Relaxed structures: I4/mmm Ba3In2O6(001) on Fd-3m Ge(110)

4 cells of Ba3In2O6(001) on 3 of Ge(110), with [1-10] along [001]; the film is strained by +1.2% and −4.6% in the plane and +1.5% along its normal. The learned potential PET-MAD placed the film on the substrate, for up to three pairs of terminations. DFT then relaxed up to 6 Å on each side of the interface, with the rest of the substrate held and the rest of the film rigid, and the same atoms of each slab alone.

The interface (36 Ba, 66 Ge, 6 H, 24 In and 72 O atoms), relaxed in r2SCAN+rVV10:
204
Lattice="0 5.658 0 -12.0024 0 0 0 0 69.12" pbc="T T F"
H -11.991 1.942 7.293
H -7.991 1.942 7.293
H -3.99 1.942 7.293
H -10.001 5.136 7.289
H -6 5.136 7.289
H -1.999 5.136 7.289
Ge -11.999 2.852 8.535
Ge -7.998 2.852 8.535
Ge -3.997 2.852 8.535
Ge -9.998 4.229 8.535
Ge -5.997 4.229 8.535
Ge -1.997 4.229 8.535
Ge -9.998 0.001 10.507
Ge -5.998 0.001 10.507
Ge -1.997 0.001 10.507
Ge -11.998 1.418 10.506
Ge -7.998 1.418 10.506
Ge -3.997 1.418 10.506
Ge -12.001 2.829 12.509
Ge -8 2.829 12.509
Ge -3.999 2.829 12.509
Ge -9.999 4.246 12.508
Ge -5.999 4.246 12.508
Ge -1.998 4.246 12.508
Ge -10.002 0 14.509
Ge -6.001 0 14.509
Ge -2 0 14.509
Ge -8.002 1.415 14.509
Ge -4.001 1.415 14.509
Ge 0 1.415 14.509
Ge -8.002 2.829 16.51
Ge -4.001 2.829 16.51
Ge 0 2.829 16.51
Ge -10.002 4.244 16.51
Ge -6.001 4.244 16.51
Ge -2 4.244 16.51
Ge -10.002 0 18.51
Ge -6.001 0 18.51
Ge -2 0 18.51
Ge -8.002 1.415 18.51
Ge -4.001 1.415 18.51
Ge 0 1.415 18.51
Ge -8.002 2.829 20.51
Ge -4.001 2.829 20.51
Ge 0 2.829 20.51
Ge -10.002 4.244 20.51
Ge -6.001 4.244 20.51
Ge -2 4.244 20.51
Ge -10.002 0 22.511
Ge -6.001 0 22.511
Ge -2 0 22.511
Ge -8.002 1.415 22.511
Ge -4.001 1.415 22.511
Ge 0 1.415 22.511
Ge -8.021 2.833 24.491
Ge -11.989 2.915 24.464
Ge -5.987 4.155 24.463
Ge -2.02 4.239 24.491
Ge -3.99 2.691 24.612
Ge -9.992 4.381 24.611
Ge -10.011 0.322 26.644
Ge -4.01 1.09 26.643
Ge -7.805 1.538 26.566
Ge -0.117 1.709 26.565
Ge -6.118 5.362 26.564
Ge -1.804 5.532 26.567
Ge -6.767 3.327 28.079
Ge -0.766 3.743 28.08
Ge -4.592 2.147 28.75
Ge -10.591 4.92 28.752
Ge -8.941 3.14 29.404
Ge -2.941 3.924 29.406
O -8.698 3.427 31.285
O -2.703 3.631 31.287
O -6.238 0.468 31.376
O -0.249 0.94 31.373
Ba -8.828 0.577 31.547
Ba -2.838 0.824 31.55
Ba -11.937 3.558 31.549
Ba -5.931 3.502 31.554
In -11.945 0.75 33.383
In -5.943 0.653 33.388
In -8.908 3.483 33.447
O -4.418 2.125 33.523
In -2.905 3.576 33.45
O -10.415 4.939 33.511
O -7.416 2.083 33.848
O -1.41 4.974 33.847
O -10.421 2.119 33.862
O -1.458 2.16 33.933
O -7.456 4.896 33.929
O -4.416 4.943 33.859
Ba -8.928 0.685 35.641
Ba -2.926 0.715 35.642
Ba -11.923 3.55 35.639
Ba -5.921 3.509 35.639
O -10.425 2.114 37.456
O -7.423 2.115 37.455
O -4.423 2.114 37.456
O -1.422 2.115 37.455
O -10.424 4.944 37.455
O -7.424 4.943 37.456
O -4.423 4.944 37.455
O -1.423 4.943 37.456
In -11.925 0.7 37.87
In -5.924 0.7 37.87
In -8.924 3.529 37.87
In -2.923 3.529 37.87
Ba -8.925 0.7 39.638
Ba -2.924 0.7 39.638
Ba -11.925 3.529 39.638
Ba -5.924 3.529 39.638
O -11.927 0.699 39.967
O -5.926 0.699 39.967
O -8.926 3.528 39.967
O -2.925 3.528 39.967
O -8.925 0.698 42.217
O -2.924 0.698 42.217
O -11.925 3.526 42.217
O -5.924 3.526 42.217
Ba -11.926 0.7 42.545
Ba -5.924 0.7 42.545
Ba -8.925 3.529 42.545
Ba -2.924 3.529 42.545
In -8.925 0.699 44.313
In -2.924 0.699 44.313
In -11.925 3.528 44.313
In -5.924 3.528 44.313
O -10.424 2.115 44.728
O -7.425 2.115 44.728
O -4.423 2.115 44.728
O -1.424 2.115 44.728
O -10.426 4.944 44.728
O -7.423 4.944 44.728
O -4.425 4.944 44.728
O -1.422 4.944 44.728
Ba -11.926 0.7 46.556
Ba -5.925 0.7 46.556
Ba -8.925 3.529 46.556
Ba -2.924 3.529 46.556
O -10.424 2.115 48.385
O -7.424 2.114 48.386
O -4.423 2.115 48.385
O -1.423 2.114 48.386
O -10.425 4.943 48.386
O -7.423 4.944 48.385
O -4.423 4.943 48.386
O -1.422 4.944 48.385
In -8.924 0.7 48.801
In -2.923 0.7 48.801
In -11.925 3.529 48.801
In -5.924 3.529 48.801
Ba -11.925 0.7 50.569
Ba -5.924 0.7 50.569
Ba -8.925 3.529 50.569
Ba -2.924 3.529 50.569
O -8.926 0.699 50.897
O -2.925 0.699 50.897
O -11.927 3.528 50.897
O -5.926 3.528 50.897
O -11.925 0.698 53.147
O -5.924 0.698 53.147
O -8.925 3.526 53.147
O -2.924 3.526 53.147
Ba -8.925 0.7 53.475
Ba -2.924 0.7 53.475
Ba -11.926 3.529 53.475
Ba -5.924 3.529 53.475
In -11.925 0.699 55.243
In -5.924 0.699 55.243
In -8.925 3.528 55.243
In -2.924 3.528 55.243
O -10.426 2.115 55.659
O -7.423 2.115 55.658
O -4.425 2.115 55.659
O -1.422 2.115 55.658
O -10.424 4.944 55.658
O -7.425 4.944 55.659
O -4.423 4.944 55.658
O -1.424 4.944 55.659
Ba -8.926 0.7 57.491
Ba -2.925 0.7 57.491
Ba -11.927 3.529 57.491
Ba -5.925 3.529 57.491
O -10.422 2.116 59.318
O -7.425 2.114 59.321
O -4.42 2.116 59.318
O -1.423 2.114 59.321
O -10.425 4.943 59.321
O -7.421 4.945 59.318
O -4.424 4.943 59.321
O -1.42 4.945 59.318
In -11.922 0.703 59.739
In -5.921 0.703 59.739
In -8.921 3.532 59.739
In -2.92 3.532 59.739
Ba -8.92 0.702 61.508
Ba -2.919 0.702 61.508
Ba -11.921 3.531 61.508
Ba -5.92 3.531 61.508
O -11.925 0.706 61.812
O -5.924 0.706 61.812
O -8.925 3.535 61.812
O -2.923 3.535 61.812

The strained slab of I4/mmm Ba3In2O6(001) alone (36 Ba, 24 In and 72 O atoms), relaxed in r2SCAN+rVV10:
132
Lattice="0 5.658 0 -12.0024 0 0 0 0 44.8" pbc="T T F"
O -6.074 0.679 7.145
O -0.07 0.709 7.146
O -8.759 3.493 7.147
O -2.754 3.563 7.146
Ba -8.847 0.694 7.447
Ba -2.842 0.701 7.444
Ba -11.993 3.533 7.44
Ba -5.996 3.518 7.438
In -11.92 0.701 9.216
In -5.918 0.69 9.214
In -8.916 3.517 9.217
In -2.914 3.535 9.215
O -10.412 2.101 9.624
O -4.415 2.112 9.571
O -10.422 4.933 9.577
O -4.417 4.942 9.627
O -7.418 2.1 9.68
O -1.42 2.116 9.667
O -7.418 4.93 9.669
O -1.414 4.946 9.683
Ba -8.921 0.691 11.468
Ba -2.92 0.698 11.466
Ba -11.92 3.525 11.463
Ba -5.919 3.521 11.463
O -10.42 2.106 13.299
O -7.419 2.107 13.298
O -4.419 2.106 13.299
O -1.418 2.107 13.298
O -10.42 4.936 13.298
O -7.42 4.935 13.299
O -4.419 4.936 13.298
O -1.419 4.935 13.299
In -11.921 0.692 13.713
In -5.92 0.692 13.713
In -8.92 3.521 13.713
In -2.919 3.521 13.713
Ba -8.921 0.693 15.481
Ba -2.92 0.693 15.481
Ba -11.921 3.522 15.481
Ba -5.92 3.522 15.481
O -11.923 0.692 15.81
O -5.922 0.692 15.81
O -8.922 3.521 15.81
O -2.921 3.521 15.81
O -8.921 0.69 18.06
O -2.92 0.69 18.06
O -11.921 3.519 18.06
O -5.92 3.519 18.06
Ba -11.922 0.692 18.388
Ba -5.92 0.692 18.388
Ba -8.921 3.521 18.388
Ba -2.92 3.521 18.388
In -8.921 0.691 20.156
In -2.92 0.691 20.156
In -11.921 3.52 20.156
In -5.92 3.52 20.156
O -10.42 2.107 20.571
O -7.421 2.107 20.571
O -4.419 2.107 20.571
O -1.42 2.107 20.571
O -10.422 4.936 20.571
O -7.419 4.936 20.571
O -4.421 4.936 20.571
O -1.418 4.936 20.571
Ba -11.922 0.693 22.399
Ba -5.921 0.693 22.399
Ba -8.921 3.522 22.399
Ba -2.92 3.522 22.399
O -10.42 2.107 24.228
O -7.42 2.106 24.229
O -4.419 2.107 24.228
O -1.419 2.106 24.229
O -10.42 4.935 24.229
O -7.419 4.936 24.228
O -4.419 4.935 24.229
O -1.418 4.936 24.228
In -8.92 0.692 24.643
In -2.919 0.692 24.643
In -11.921 3.521 24.643
In -5.92 3.521 24.643
Ba -11.921 0.693 26.412
Ba -5.92 0.693 26.412
Ba -8.921 3.522 26.412
Ba -2.92 3.522 26.412
O -8.922 0.692 26.74
O -2.921 0.692 26.74
O -11.923 3.521 26.74
O -5.922 3.521 26.74
O -11.921 0.69 28.99
O -5.92 0.69 28.99
O -8.921 3.519 28.99
O -2.92 3.519 28.99
Ba -8.921 0.692 29.318
Ba -2.92 0.692 29.318
Ba -11.922 3.521 29.318
Ba -5.92 3.521 29.318
In -11.921 0.691 31.086
In -5.92 0.691 31.086
In -8.921 3.52 31.086
In -2.92 3.52 31.086
O -10.422 2.107 31.502
O -7.419 2.107 31.501
O -4.421 2.107 31.502
O -1.418 2.107 31.501
O -10.42 4.936 31.501
O -7.421 4.936 31.502
O -4.419 4.936 31.501
O -1.42 4.936 31.502
Ba -8.922 0.692 33.334
Ba -2.921 0.692 33.334
Ba -11.923 3.521 33.334
Ba -5.921 3.521 33.334
O -10.418 2.108 35.161
O -7.421 2.106 35.164
O -4.416 2.108 35.161
O -1.419 2.106 35.164
O -10.421 4.935 35.164
O -7.417 4.937 35.161
O -4.42 4.935 35.164
O -1.416 4.937 35.161
In -11.918 0.695 35.582
In -5.917 0.695 35.582
In -8.917 3.524 35.582
In -2.916 3.524 35.582
Ba -8.916 0.694 37.351
Ba -2.915 0.694 37.351
Ba -11.917 3.523 37.351
Ba -5.916 3.523 37.351
O -11.921 0.698 37.655
O -5.92 0.698 37.655
O -8.92 3.527 37.655
O -2.919 3.527 37.655
